Relaxed structures from a DFT study of these cases:
- the reaction Ru(tmm)(CO)3 → Ru(tmm)(CO)2* + CO (Ru(tmm)(CO)3 = tricarbonyl(trimethylenemethane)ruthenium) on amorphous WO3 with 4.1 OH per nm² (a model of tungsten's native oxide)
- the reaction Ru(tmm)(CO)3 → C7H5O3Ru* + H* (by C-H scission; Ru(tmm)(CO)3 = tricarbonyl(trimethylenemethane)ruthenium) on amorphous WO3 with 4.1 OH per nm² (a model of tungsten's native oxide)
- the reaction O-H* + Ru(tmm)(CO)3 → O-Ru(CO)3(tmm·H)* (Ru(tmm)(CO)3 = tricarbonyl(trimethylenemethane)ruthenium) on amorphous WO3 with 4.1 OH per nm² (a model of tungsten's native oxide)
- tricarbonyl(trimethylenemethane)ruthenium adsorbed on amorphous WO3 with 4.1 OH per nm² (a model of tungsten's native oxide)

They can include metastable forms and reference structures, such as a clean host or a free molecule. Learned potentials proposed many of the starting structures, and made any amorphous part.

A slab (C7H12O78RuW24), relaxed in r2SCAN+rVV10 with the first 41 atoms held:
122
Lattice="13 0 0 -6.5 11.2583 0 0 0 32.5" pbc="T T F"
O 9.265 6.312 6
O 4.03 7.802 6.834
O 5.082 1.396 6.901
O 6.802 7.093 6.996
W 8.525 6.497 7.505
O 9.619 2.319 7.848
W 5.19 7.299 7.954
O -4.59 11.031 8.09
O 8.461 4.839 8.161
O -3.351 7.589 8.39
W 5.209 1.922 8.495
O -0.436 8.037 8.542
O 4.078 3.421 8.591
O 6.772 2.964 8.651
O 0 2.267 8.779
O 4.562 5.848 8.786
O 1.914 5.646 9.039
W 8.707 3.062 9.056
O 5.324 8.605 9.173
O 6.236 0.538 9.312
O -2.498 9.728 9.434
O 3.776 1.086 9.534
O 7.17 6.813 9.628
W -1.751 8.041 9.59
W 3.144 4.679 9.686
W -3.952 10.958 9.659
O -5.116 9.355 10.006
O -2.032 6.262 10.066
O 8.383 1.628 10.191
O 9.856 3.882 10.182
O 2.038 3.284 10.321
W 0.402 2.379 10.408
O 1.269 0.734 10.642
W 6.707 8.163 10.662
O -0.513 4.042 10.75
W 7.045 0.512 11.014
O 11.819 1.503 11.228
O 2.555 7.682 11.188
O 1.342 10.29 11.179
O 3.686 5.254 11.292
O -0.996 8.367 11.286
O 5.687 9.831 11.319
W -1.932 4.934 11.456
O 5.278 7.293 11.643
O 5.373 0.183 11.74
O -3.504 10.407 11.775
O 9.242 5.722 12.027
O 7.754 7.869 12.186
W 5.128 11.234 12.227
O -1.003 6.11 12.442
W 3.581 7.04 12.364
O 7.243 1.659 12.518
O 3.25 1.699 12.642
O 3.477 10.959 12.726
O 10.64 3.74 12.787
W 3.882 0.151 12.948
O 0.647 2.864 12.874
W -0.718 8.158 13.178
W 8.738 6.789 13.366
O -2.717 7.671 13.439
O 0.994 8.674 13.371
O 2.384 5.996 13.452
O 3.575 8.443 13.583
O -1.394 9.69 13.649
O 6.13 11.208 13.672
O 7.249 5.847 14.045
O 4.658 5.838 14.106
O 5.31 0.906 14.238
W 6.802 1.884 14.337
O 8.618 2.886 14.335
O 7.949 0.004 14.441
O 6.068 3.462 14.4
W 2.42 9.776 14.463
O -3.724 10.909 14.513
W 0.719 3.264 14.559
O 9.678 5.445 14.647
O 10.943 1.759 14.678
W 10.149 3.697 14.711
O 2.602 3.503 14.774
O -0.914 4.057 14.818
O -0.577 7.169 14.84
O 8.161 8.202 14.8
W 3.089 5.322 15.104
H -1.399 6.709 15.073
H 0.474 5.852 15.323
O 3.978 10.459 15.352
O 0.439 1.761 15.479
O 1.101 5.1 15.467
W 6.099 5.466 15.481
W -4.666 9.789 15.593
W 11.781 0.503 15.674
O 1.812 9.008 15.875
O 6.721 10.474 16.123
O 7.113 1.79 16.23
O 4.445 4.69 16.205
O 2.887 6.758 16.207
H 2.29 7.555 16.228
O 6.111 6.958 16.282
H 7.542 1.031 16.64
H 3.797 2.227 16.62
O 10.131 3.493 16.556
O 7.178 4.506 16.637
H 7.279 3.53 16.673
H 3.901 0.421 16.963
O -3.727 9.526 16.983
H 10.599 2.835 17.103
O 11.377 1.057 17.241
C 3.884 1.431 17.35
O 0.518 3.572 17.946
C 1.302 2.88 18.424
H 4.34 3.837 18.423
C 4.583 1.687 18.571
C 1.466 0.146 19.111
C 4.421 3.002 19.106
O -5.708 10.482 19.14
Ru 2.588 1.7 19.179
H -1.989 10.862 19.17
C 4.529 0.626 19.527
H 4.828 3.218 20.086
H 4.947 0.786 20.513
C 2.203 2.085 21.011
O 2.018 2.335 22.111

A slab (C7H12O78RuW24), relaxed in r2SCAN+rVV10 with the first 41 atoms held:
122
Lattice="13 0 0 -6.5 11.2583 0 0 0 32.5" pbc="T T F"
O 9.265 6.312 6
O 4.03 7.802 6.834
O 5.082 1.396 6.901
O 6.802 7.093 6.996
W 8.525 6.497 7.505
O 9.619 2.319 7.848
W 5.19 7.299 7.954
O -4.59 11.031 8.09
O 8.461 4.839 8.161
O -3.351 7.589 8.39
W 5.209 1.922 8.495
O -0.436 8.037 8.542
O 4.078 3.421 8.591
O 6.772 2.964 8.651
O 0 2.267 8.779
O 4.562 5.848 8.786
O 1.914 5.646 9.039
W 8.707 3.062 9.056
O 5.324 8.605 9.173
O 6.236 0.538 9.312
O -2.498 9.728 9.434
O 3.776 1.086 9.534
O 7.17 6.813 9.628
W -1.751 8.041 9.59
W 3.144 4.679 9.686
W -3.952 10.958 9.659
O -5.116 9.355 10.006
O -2.032 6.262 10.066
O 8.383 1.628 10.191
O 9.856 3.882 10.182
O 2.038 3.284 10.321
W 0.402 2.379 10.408
O 1.269 0.734 10.642
W 6.707 8.163 10.662
O -0.513 4.042 10.75
W 7.045 0.512 11.014
O 11.819 1.503 11.228
O 2.555 7.682 11.188
O 1.342 10.29 11.179
O 3.686 5.254 11.292
O -0.996 8.367 11.286
O 5.686 9.831 11.315
W -1.932 4.934 11.454
O 5.277 7.294 11.642
O 5.373 0.182 11.74
O -3.503 10.405 11.775
O 9.241 5.723 12.025
O 7.752 7.87 12.188
W 5.127 11.234 12.225
O -1.003 6.108 12.441
W 3.581 7.04 12.365
O 7.245 1.658 12.52
O 3.251 1.697 12.639
O 3.477 10.959 12.725
O 10.635 3.737 12.782
W 3.882 0.15 12.947
O 0.65 2.855 12.858
W -0.716 8.159 13.178
W 8.74 6.79 13.364
O -2.716 7.673 13.432
O 0.996 8.675 13.371
O 2.381 5.998 13.453
O 3.576 8.443 13.583
O -1.391 9.691 13.65
O 6.131 11.205 13.668
O 7.251 5.848 14.044
O 4.659 5.838 14.102
O 5.309 0.907 14.238
W 6.801 1.883 14.338
O 8.62 2.885 14.343
O 7.949 0.004 14.444
O 6.07 3.463 14.397
W 0.724 3.258 14.543
W 2.419 9.776 14.462
O -3.721 10.909 14.514
O 9.682 5.445 14.642
O 10.946 1.759 14.675
W 10.154 3.697 14.706
O 2.606 3.502 14.752
O -0.907 4.056 14.8
O -0.578 7.168 14.838
O 8.171 8.199 14.807
W 3.091 5.318 15.1
H -1.397 6.703 15.066
H 0.478 5.834 15.346
O 3.979 10.46 15.351
O 0.445 1.758 15.465
O 1.106 5.083 15.48
W 6.1 5.466 15.478
W -4.66 9.788 15.595
W 11.784 0.501 15.669
O 1.814 9.007 15.874
O 6.724 10.472 16.117
O 7.107 1.79 16.232
O 4.445 4.686 16.199
O 2.886 6.755 16.204
H 2.291 7.553 16.225
O 6.108 6.958 16.28
H 7.547 1.038 16.641
H 3.723 2.253 16.644
O 10.149 3.501 16.553
O 7.179 4.507 16.635
H 7.278 3.53 16.669
H 3.862 0.455 17.018
O -3.725 9.534 16.99
H 10.635 2.863 17.105
O 11.39 1.055 17.238
C 3.81 1.471 17.389
O 0.353 3.551 17.939
C 1.153 2.875 18.412
H 4.177 3.903 18.442
C 4.47 1.762 18.623
C 1.388 0.142 19.107
C 4.26 3.078 19.137
O -5.755 10.456 19.129
Ru 2.462 1.73 19.185
H -2.06 10.943 19.249
C 4.42 0.712 19.592
H 4.638 3.317 20.124
H 4.81 0.897 20.586
C 2.026 2.115 21.005
O 1.807 2.363 22.099

A slab (C7H12O78RuW24), relaxed in r2SCAN+rVV10 with the first 41 atoms held:
122
Lattice="13 0 0 -6.5 11.2583 0 0 0 32.5" pbc="T T F"
O 9.265 6.312 6
O 4.03 7.802 6.834
O 5.082 1.396 6.901
O 6.802 7.093 6.996
W 8.525 6.497 7.505
O 9.619 2.319 7.848
W 5.19 7.299 7.954
O -4.59 11.031 8.09
O 8.461 4.839 8.161
O -3.351 7.589 8.39
W 5.209 1.922 8.495
O -0.436 8.037 8.542
O 4.078 3.421 8.591
O 6.772 2.964 8.651
O 0 2.267 8.779
O 4.562 5.848 8.786
O 1.914 5.646 9.039
W 8.707 3.062 9.056
O 5.324 8.605 9.173
O 6.236 0.538 9.312
O -2.498 9.728 9.434
O 3.776 1.086 9.534
O 7.17 6.813 9.628
W -1.751 8.041 9.59
W 3.144 4.679 9.686
W -3.952 10.958 9.659
O -5.116 9.355 10.006
O -2.032 6.262 10.066
O 8.383 1.628 10.191
O 9.856 3.882 10.182
O 2.038 3.284 10.321
W 0.402 2.379 10.408
O 1.269 0.734 10.642
W 6.707 8.163 10.662
O -0.513 4.042 10.75
W 7.045 0.512 11.014
O 11.819 1.503 11.228
O 2.555 7.682 11.188
O 1.342 10.29 11.179
O 3.686 5.254 11.292
O -0.996 8.367 11.286
O 5.689 9.835 11.317
W -1.93 4.936 11.451
O 5.275 7.296 11.642
O 5.377 0.18 11.745
O -3.5 10.406 11.781
O 9.241 5.727 12.027
O 7.754 7.874 12.186
W 5.131 11.236 12.228
O -1.005 6.111 12.44
W 3.578 7.037 12.367
O 7.251 1.661 12.516
O 3.259 1.696 12.637
O 3.479 10.959 12.725
O 0.646 2.832 12.849
O 10.639 3.737 12.773
W 3.886 0.149 12.954
W -0.713 8.16 13.178
W 8.742 6.796 13.362
O -2.716 7.679 13.438
O 0.999 8.681 13.358
O 2.38 6.003 13.473
O 3.583 8.446 13.576
O -1.386 9.691 13.659
O 6.136 11.205 13.672
O 7.257 5.857 14.046
O 4.664 5.837 14.104
O 5.314 0.912 14.246
W 6.802 1.891 14.33
O 8.631 2.898 14.313
O 7.946 0.002 14.442
O 6.072 3.471 14.378
W 2.419 9.777 14.45
W 0.729 3.253 14.532
O -3.719 10.917 14.524
O 9.693 5.454 14.647
O 10.954 1.764 14.65
O 2.61 3.5 14.713
W 10.159 3.705 14.696
O -0.896 4.072 14.78
O -0.568 7.162 14.83
O 8.156 8.222 14.796
H -1.375 6.663 15.032
W 3.104 5.302 15.109
O 3.973 10.466 15.349
H 0.498 5.792 15.424
O 0.445 1.775 15.482
O 1.122 5.041 15.547
W 6.106 5.466 15.479
W -4.68 9.804 15.594
W 11.77 0.508 15.662
O 1.823 8.979 15.851
O 6.705 10.484 16.126
O 7.161 1.832 16.211
O 4.457 4.67 16.197
O 2.896 6.741 16.214
H 2.324 7.558 16.187
O 6.11 6.954 16.289
O 10.15 3.482 16.54
H 7.789 1.204 16.595
H 7.301 3.525 16.623
O 7.199 4.507 16.617
O -3.774 9.528 17.005
H 10.552 2.762 17.066
O 11.364 1.088 17.219
H -1.654 8.425 17.309
O 4.245 0.852 17.416
H 0.135 8.028 17.506
O 2.105 11.209 17.886
C -0.784 8.387 17.951
C 4.892 0.165 18.062
C 1.13 10.838 18.379
Ru -0.506 10.272 19.137
H -3.027 8.944 19.279
C -0.973 8.253 19.361
H 1.151 8.031 19.746
C -2.131 8.907 19.884
C 0.215 8.403 20.144
C 6.048 0.143 20.683
H -2.265 8.945 20.958
H 0.131 8.425 21.223
O 6.072 0.787 21.628

A slab (C7H12O78RuW24), relaxed in r2SCAN+rVV10 with the first 41 atoms held:
122
Lattice="13 0 0 -6.5 11.2583 0 0 0 32.5" pbc="T T F"
O 9.265 6.312 6
O 4.03 7.802 6.834
O 5.082 1.396 6.901
O 6.802 7.093 6.996
W 8.525 6.497 7.505
O 9.619 2.319 7.848
W 5.19 7.299 7.954
O -4.59 11.031 8.09
O 8.461 4.839 8.161
O -3.351 7.589 8.39
W 5.209 1.922 8.495
O -0.436 8.037 8.542
O 4.078 3.421 8.591
O 6.772 2.964 8.651
O 0 2.267 8.779
O 4.562 5.848 8.786
O 1.914 5.646 9.039
W 8.707 3.062 9.056
O 5.324 8.605 9.173
O 6.236 0.538 9.312
O -2.498 9.728 9.434
O 3.776 1.086 9.534
O 7.17 6.813 9.628
W -1.751 8.041 9.59
W 3.144 4.679 9.686
W -3.952 10.958 9.659
O -5.116 9.355 10.006
O -2.032 6.262 10.066
O 8.383 1.628 10.191
O 9.856 3.882 10.182
O 2.038 3.284 10.321
W 0.402 2.379 10.408
O 1.269 0.734 10.642
W 6.707 8.163 10.662
O -0.513 4.042 10.75
W 7.045 0.512 11.014
O 11.819 1.503 11.228
O 2.555 7.682 11.188
O 1.342 10.29 11.179
O 3.686 5.254 11.292
O -0.996 8.367 11.286
O 5.674 9.84 11.301
W -1.927 4.941 11.446
O 5.269 7.305 11.638
O 5.39 0.159 11.76
O -3.489 10.384 11.784
O 9.238 5.721 12.022
O 7.747 7.882 12.196
W 5.121 11.237 12.218
O -0.999 6.109 12.43
W 3.574 7.046 12.379
O 7.262 1.668 12.512
O 3.258 1.68 12.579
O 3.46 10.984 12.722
O 0.571 2.7 12.81
O 10.644 3.734 12.774
W 3.886 0.147 12.945
W -0.699 8.191 13.175
O -2.704 7.709 13.345
O 1.024 8.8 13.283
W 8.77 6.813 13.353
O 2.314 6.084 13.518
O 3.604 8.48 13.552
O -1.372 9.698 13.735
O 6.13 11.183 13.657
O 4.622 5.857 14.079
O 7.262 5.903 14.056
O 5.305 0.965 14.23
W 6.802 1.93 14.324
O 6.114 3.528 14.31
O 7.926 0.045 14.45
O 8.67 2.898 14.402
O 2.568 3.576 14.36
W 2.381 9.81 14.373
W 0.727 3.19 14.477
O -3.73 10.951 14.514
O 11.057 1.83 14.634
O 9.713 5.46 14.614
W 10.205 3.724 14.686
O -0.77 4.221 14.703
O -0.499 7.18 14.741
H -0.73 6.234 14.751
O 8.249 8.218 14.841
W 3.036 5.284 15.093
O 3.958 10.521 15.317
W 6.061 5.516 15.427
O 0.514 1.728 15.465
W 11.78 0.498 15.645
W -4.657 9.826 15.602
O 1.826 9.004 15.792
O 1.336 4.605 15.993
O 4.408 4.646 16.126
H 2.22 7.568 16.113
O 6.699 10.464 16.109
O 7.05 1.864 16.221
O 2.755 6.725 16.172
O 6.023 7.001 16.243
O 10.326 3.564 16.532
H 0.763 5.204 16.495
O 7.101 4.554 16.621
H 7.101 1.041 16.728
H 7.171 3.575 16.672
H -0.123 10.082 16.662
H 10.66 2.802 17.046
O -3.739 9.651 17.019
O 11.377 1.082 17.204
H -1.555 10.94 17.446
C -0.573 10.498 17.556
O -0.022 6.528 17.709
H 1.992 9.794 17.949
C -0.16 7.496 18.315
C 0.273 10.935 18.632
C 1.479 10.188 18.815
Ru -0.426 9.097 19.301
C -2.299 8.814 19.634
H 2.088 10.398 19.685
C 6.082 0.02 19.836
H 5.107 0.485 19.763
O -3.402 8.665 19.882
H 6.661 0.255 20.72
C 0.161 8.418 20.99
O 0.546 8.042 21.998

A slab (C7H12O78RuW24), relaxed in r2SCAN+rVV10 with the first 41 atoms held:
122
Lattice="13 0 0 -6.5 11.2583 0 0 0 32.5" pbc="T T F"
O 9.265 6.312 6
O 4.03 7.802 6.834
O 5.082 1.396 6.901
O 6.802 7.093 6.996
W 8.525 6.497 7.505
O 9.619 2.319 7.848
W 5.19 7.299 7.954
O -4.59 11.031 8.09
O 8.461 4.839 8.161
O -3.351 7.589 8.39
W 5.209 1.922 8.495
O -0.436 8.037 8.542
O 4.078 3.421 8.591
O 6.772 2.964 8.651
O 0 2.267 8.779
O 4.562 5.848 8.786
O 1.914 5.646 9.039
W 8.707 3.062 9.056
O 5.324 8.605 9.173
O 6.236 0.538 9.312
O -2.498 9.728 9.434
O 3.776 1.086 9.534
O 7.17 6.813 9.628
W -1.751 8.041 9.59
W 3.144 4.679 9.686
W -3.952 10.958 9.659
O -5.116 9.355 10.006
O -2.032 6.262 10.066
O 8.383 1.628 10.191
O 9.856 3.882 10.182
O 2.038 3.284 10.321
W 0.402 2.379 10.408
O 1.269 0.734 10.642
W 6.707 8.163 10.662
O -0.513 4.042 10.75
W 7.045 0.512 11.014
O 11.819 1.503 11.228
O 2.555 7.682 11.188
O 1.342 10.29 11.179
O 3.686 5.254 11.292
O -0.996 8.367 11.286
O 5.689 9.834 11.318
W -1.931 4.935 11.452
O 5.276 7.297 11.644
O 5.374 0.18 11.739
O -3.502 10.403 11.77
O 9.243 5.729 12.022
O 7.756 7.878 12.187
W 5.13 11.236 12.228
O -1.004 6.108 12.442
W 3.579 7.039 12.367
O 7.243 1.658 12.519
O 3.253 1.698 12.627
O 3.479 10.96 12.725
O 10.627 3.736 12.775
W 3.882 0.151 12.942
O 0.646 2.833 12.856
W -0.716 8.159 13.18
W 8.742 6.795 13.36
O -2.713 7.675 13.437
O 0.997 8.68 13.369
O 2.372 6.004 13.466
O 3.576 8.443 13.582
O -1.391 9.692 13.65
O 6.133 11.207 13.674
O 7.248 5.854 14.025
O 4.655 5.836 14.093
O 5.305 0.912 14.236
W 6.8 1.886 14.338
O 8.622 2.882 14.342
O 7.946 0.006 14.442
O 6.073 3.467 14.393
W 0.724 3.254 14.538
W 2.411 9.774 14.458
O -3.736 10.908 14.498
O 9.679 5.446 14.641
O 10.95 1.762 14.662
O 2.609 3.507 14.717
W 10.154 3.699 14.7
O -0.903 4.069 14.779
O -0.572 7.17 14.837
O 8.165 8.203 14.806
W 3.092 5.311 15.101
H -1.389 6.702 15.065
O 3.976 10.462 15.346
H 0.486 5.799 15.413
O 0.437 1.775 15.486
O 1.112 5.049 15.539
W 6.103 5.48 15.465
W -4.674 9.796 15.587
W 11.772 0.503 15.668
O 1.813 9.01 15.874
O 6.713 10.48 16.128
O 7.096 1.794 16.233
O 4.458 4.691 16.192
O 2.886 6.753 16.199
H 2.287 7.547 16.229
O 6.101 6.978 16.255
O 10.158 3.497 16.545
O 7.198 4.537 16.614
H 7.51 1.032 16.652
H 4.181 2.377 16.715
H 7.304 3.565 16.69
H 3.632 0.63 16.856
O -3.738 9.554 16.982
H 10.552 2.782 17.08
O 11.351 1.066 17.228
C 3.608 1.635 17.256
C 2.478 2.061 18.025
H 3.201 4.111 18.183
H 1.828 0.033 18.475
C 2.629 3.331 18.67
C 1.866 1.053 18.834
O 6.625 3.102 19.296
C 5.611 2.577 19.395
H 1.864 3.656 19.364
H 1.087 1.346 19.527
Ru 3.929 1.677 19.462
C -1.846 11.17 19.611
O -1.429 10.107 19.66
C 3.566 1.94 21.325
O 3.314 2.112 22.427

A slab (C7H12O78RuW24), relaxed in r2SCAN+rVV10 with the first 41 atoms held:
122
Lattice="13 0 0 -6.5 11.2583 0 0 0 32.5" pbc="T T F"
O 9.265 6.312 6
O 4.03 7.802 6.834
O 5.083 1.396 6.901
O 6.802 7.093 6.996
W 8.525 6.497 7.505
O 9.619 2.319 7.848
W 5.19 7.299 7.954
O -4.59 11.031 8.09
O 8.461 4.839 8.161
O -3.351 7.589 8.39
W 5.209 1.922 8.495
O -0.436 8.037 8.541
O 4.078 3.421 8.591
O 6.772 2.964 8.651
O 0 2.267 8.779
O 4.562 5.848 8.786
O 1.914 5.646 9.039
W 8.707 3.062 9.056
O 5.324 8.605 9.173
O 6.236 0.538 9.312
O -2.498 9.727 9.434
O 3.776 1.086 9.534
O 7.17 6.813 9.628
W -1.751 8.041 9.59
W 3.143 4.679 9.686
W -3.952 10.958 9.659
O -5.116 9.355 10.006
O -2.032 6.262 10.066
O 8.383 1.628 10.191
O 9.856 3.882 10.182
O 2.038 3.284 10.321
W 0.402 2.379 10.408
O 1.269 0.734 10.642
W 6.707 8.163 10.662
O -0.513 4.042 10.75
W 7.045 0.512 11.014
O 11.819 1.503 11.228
O 2.555 7.682 11.188
O 1.342 10.29 11.179
O 3.686 5.254 11.291
O -0.996 8.367 11.286
O 5.709 9.842 11.301
W -1.934 4.934 11.444
O 5.276 7.306 11.639
O 5.374 0.164 11.732
O -3.502 10.398 11.777
O 9.235 5.726 12.03
O 7.761 7.891 12.198
W 5.155 11.232 12.225
O -1.016 6.104 12.443
W 3.572 7.017 12.364
O 7.19 1.711 12.499
O 3.241 1.697 12.593
O 3.506 10.931 12.7
O 0.649 2.804 12.84
O 10.621 3.722 12.756
W 3.887 0.163 12.933
W -0.728 8.149 13.182
O 2.306 6.01 13.431
W 8.725 6.791 13.362
O 0.998 8.64 13.35
O -2.716 7.659 13.468
O 3.581 8.42 13.587
O -1.381 9.691 13.655
O 6.156 11.182 13.677
O 4.599 5.775 13.997
O 7.242 5.88 14.049
O 5.288 0.964 14.206
O 8.652 2.821 14.337
O 1.435 11.222 14.277
W 6.821 1.884 14.357
W 2.398 9.746 14.406
W 0.729 3.239 14.52
O -3.714 10.928 14.514
O 10.981 1.743 14.624
O 6.171 3.485 14.613
O 9.661 5.406 14.643
O 2.615 3.496 14.694
W 10.166 3.676 14.674
O -0.895 4.063 14.744
O -0.551 7.172 14.844
O 8.199 8.207 14.86
W 3.085 5.311 15.046
H -1.375 6.749 15.125
O 3.961 10.46 15.324
H 0.479 5.771 15.393
O 0.45 1.773 15.488
O 1.11 5.027 15.53
W 6.082 5.569 15.52
W 11.766 0.475 15.64
W -4.65 9.817 15.602
O 1.773 9.068 15.858
O 5.822 7.176 16.024
O 2.859 6.78 16.118
H 2.243 7.554 16.147
O 6.722 10.479 16.123
O 7.186 1.477 16.176
O 4.441 4.748 16.197
H 7.489 0.585 16.377
O 10.207 3.473 16.532
O 7.173 5.047 16.831
H 10.589 2.7 16.998
O -3.742 9.589 17.025
O 11.344 1.057 17.201
O -2.371 6.473 17.187
C -3.371 6.181 17.645
H 6.545 2.709 17.757
H 5.16 3.698 18.273
C 7.15 7.559 18.412
O 6.66 8.577 18.533
C 6.036 3.145 18.609
Ru 8.003 5.822 18.61
H 8.719 2.989 18.777
H 5.689 2.323 19.246
C 8.342 3.755 19.444
C 6.939 3.974 19.458
H 5.369 5.345 19.938
C 6.413 5.108 20.101
C 8.849 6.465 20.131
H 8.93 3.919 20.34
H 6.825 5.464 21.038
O -3.617 6.857 21.063

A slab (H6O75W24), relaxed in r2SCAN+rVV10 with the first 41 atoms held:
105
Lattice="13 0 0 -6.5 11.2583 0 0 0 32.5" pbc="T T F"
O 9.265 6.312 6
O 4.03 7.802 6.834
O 5.083 1.396 6.901
O 6.802 7.093 6.996
W 8.525 6.497 7.505
O 9.619 2.319 7.848
W 5.19 7.299 7.954
O -4.59 11.031 8.09
O 8.461 4.839 8.161
O -3.351 7.589 8.39
W 5.209 1.922 8.495
O -0.436 8.037 8.541
O 4.078 3.421 8.591
O 6.772 2.964 8.651
O 0 2.267 8.779
O 4.562 5.848 8.786
O 1.914 5.646 9.039
W 8.707 3.062 9.056
O 5.324 8.605 9.173
O 6.236 0.538 9.312
O -2.498 9.727 9.434
O 3.776 1.086 9.534
O 7.17 6.813 9.628
W -1.751 8.041 9.59
W 3.143 4.679 9.686
W -3.952 10.958 9.659
O -5.116 9.355 10.006
O -2.032 6.262 10.066
O 8.383 1.628 10.191
O 9.856 3.882 10.182
O 2.038 3.284 10.321
W 0.402 2.379 10.408
O 1.269 0.734 10.642
W 6.707 8.163 10.662
O -0.513 4.042 10.75
W 7.045 0.512 11.014
O 11.819 1.503 11.228
O 2.555 7.682 11.188
O 1.342 10.29 11.179
O 3.686 5.254 11.291
O -0.996 8.367 11.286
O 5.696 9.832 11.319
W -1.935 4.935 11.45
O 5.278 7.293 11.639
O 5.366 0.179 11.724
O -3.503 10.398 11.769
O 9.24 5.74 12.025
O 7.759 7.895 12.192
W 5.139 11.234 12.228
O -1.01 6.106 12.442
W 3.581 7.027 12.359
O 7.234 1.649 12.525
O 3.232 1.7 12.602
O 3.49 10.947 12.719
O 10.612 3.74 12.775
W 3.88 0.164 12.93
O 0.642 2.835 12.866
W -0.715 8.156 13.177
W 8.736 6.806 13.361
O -2.714 7.676 13.449
O 1.007 8.643 13.361
O 2.363 5.997 13.46
O 3.593 8.428 13.58
O -1.375 9.694 13.647
O 6.138 11.213 13.677
O 7.212 5.887 13.999
O 4.645 5.835 14.072
O 5.287 0.932 14.202
W 6.807 1.867 14.366
O 8.633 2.836 14.36
W 2.419 9.751 14.438
O 1.434 11.214 14.371
W 0.713 3.265 14.545
O 6.11 3.469 14.453
O -3.73 10.92 14.498
O 9.645 5.434 14.642
O 10.958 1.769 14.663
O 2.601 3.504 14.737
W 10.144 3.692 14.701
O -0.912 4.084 14.772
O -0.569 7.163 14.839
O 8.178 8.207 14.834
W 3.094 5.31 15.089
H -1.388 6.697 15.062
O 3.974 10.464 15.336
W 6.103 5.452 15.448
H 0.487 5.823 15.378
O 0.43 1.791 15.506
O 1.109 5.069 15.524
W -4.663 9.814 15.595
W 11.767 0.502 15.667
O 1.821 9.003 15.868
O 6.715 10.491 16.127
O 7.088 1.568 16.201
O 4.471 4.683 16.181
O 2.902 6.751 16.192
H 2.313 7.557 16.209
O 6.093 6.928 16.28
H 7.389 0.715 16.531
O 7.338 4.536 16.514
O 10.183 3.519 16.555
O -3.735 9.592 16.997
H 10.536 2.761 17.061
O 11.333 1.06 17.226
H 7.791 4.913 17.275

A slab (C6H12O77RuW24), relaxed in r2SCAN+rVV10 with the first 41 atoms held:
120
Lattice="13 0 0 -6.5 11.2583 0 0 0 32.5" pbc="T T F"
O 9.265 6.312 6
O 4.03 7.802 6.834
O 5.082 1.396 6.901
O 6.802 7.093 6.996
W 8.525 6.497 7.505
O 9.619 2.319 7.848
W 5.19 7.299 7.954
O -4.59 11.031 8.09
O 8.461 4.839 8.161
O -3.351 7.589 8.39
W 5.209 1.922 8.495
O -0.436 8.037 8.542
O 4.078 3.421 8.591
O 6.772 2.964 8.651
O 0 2.267 8.779
O 4.562 5.848 8.786
O 1.914 5.646 9.039
W 8.707 3.062 9.056
O 5.324 8.605 9.173
O 6.236 0.538 9.312
O -2.498 9.728 9.434
O 3.776 1.086 9.534
O 7.17 6.813 9.628
W -1.751 8.041 9.59
W 3.144 4.679 9.686
W -3.952 10.958 9.659
O -5.116 9.355 10.006
O -2.032 6.262 10.066
O 8.383 1.628 10.191
O 9.856 3.882 10.182
O 2.038 3.284 10.321
W 0.402 2.379 10.408
O 1.269 0.734 10.642
W 6.707 8.163 10.662
O -0.513 4.042 10.75
W 7.045 0.512 11.014
O 11.819 1.503 11.228
O 2.555 7.682 11.188
O 1.342 10.29 11.179
O 3.686 5.254 11.292
O -0.996 8.367 11.286
O 5.685 9.842 11.308
W -1.928 4.936 11.445
O 5.265 7.311 11.645
O 5.384 0.154 11.752
O -3.497 10.385 11.786
O 9.23 5.708 12.015
O 7.752 7.868 12.183
W 5.138 11.239 12.229
O -1.006 6.109 12.429
W 3.571 7.049 12.383
O 7.251 1.665 12.511
O 3.261 1.682 12.586
O 3.48 10.986 12.718
O 0.58 2.717 12.82
O 10.64 3.73 12.774
W 3.891 0.147 12.94
W -0.7 8.193 13.173
W 8.763 6.794 13.345
O 1.014 8.807 13.299
O -2.714 7.692 13.371
O 2.314 6.074 13.517
O 3.584 8.474 13.565
O -1.394 9.692 13.73
O 6.144 11.174 13.677
O 4.618 5.866 14.097
O 7.257 5.894 14.062
O 5.305 0.952 14.23
W 6.798 1.925 14.33
O 6.102 3.521 14.323
O 8.661 2.892 14.389
O 2.57 3.576 14.414
W 2.377 9.808 14.41
O 7.944 0.056 14.451
W 0.724 3.202 14.491
O -3.736 10.948 14.516
O 11.045 1.811 14.641
O 9.701 5.451 14.619
W 10.196 3.715 14.688
O -0.796 4.203 14.71
O -0.486 7.171 14.725
H -0.776 6.242 14.756
O 8.177 8.25 14.783
W 3.026 5.303 15.108
O 3.975 10.501 15.329
W 6.058 5.51 15.439
O 0.508 1.737 15.472
W 11.787 0.492 15.648
W -4.649 9.814 15.59
O 1.802 9.028 15.827
O 1.286 4.663 15.971
O 4.397 4.666 16.148
O 7.046 1.853 16.22
O 2.749 6.749 16.18
H 2.2 7.583 16.158
O 6.739 10.476 16.151
O 6.047 6.992 16.263
H 0.662 5.258 16.418
O 10.296 3.541 16.532
O 7.095 4.536 16.627
H 7.11 1.028 16.726
H 7.161 3.555 16.671
O -3.658 9.516 16.967
H 10.651 2.792 17.051
O 11.389 1.078 17.208
O -0.814 6.335 17.391
C -1.377 7.319 17.629
O 0.136 10.74 17.689
C -0.763 10.032 17.867
Ru -2.142 8.866 18.372
H -4.655 8.068 19.436
C -3.633 7.809 19.69
H -3.426 6.757 19.837
H -4.039 10.468 19.757
C -3.034 10.142 20.001
C -1.407 8.417 20.35
C -2.808 8.775 20.33
H -2.364 10.895 20.397
H -1.143 7.378 20.505
H -0.696 9.138 20.736
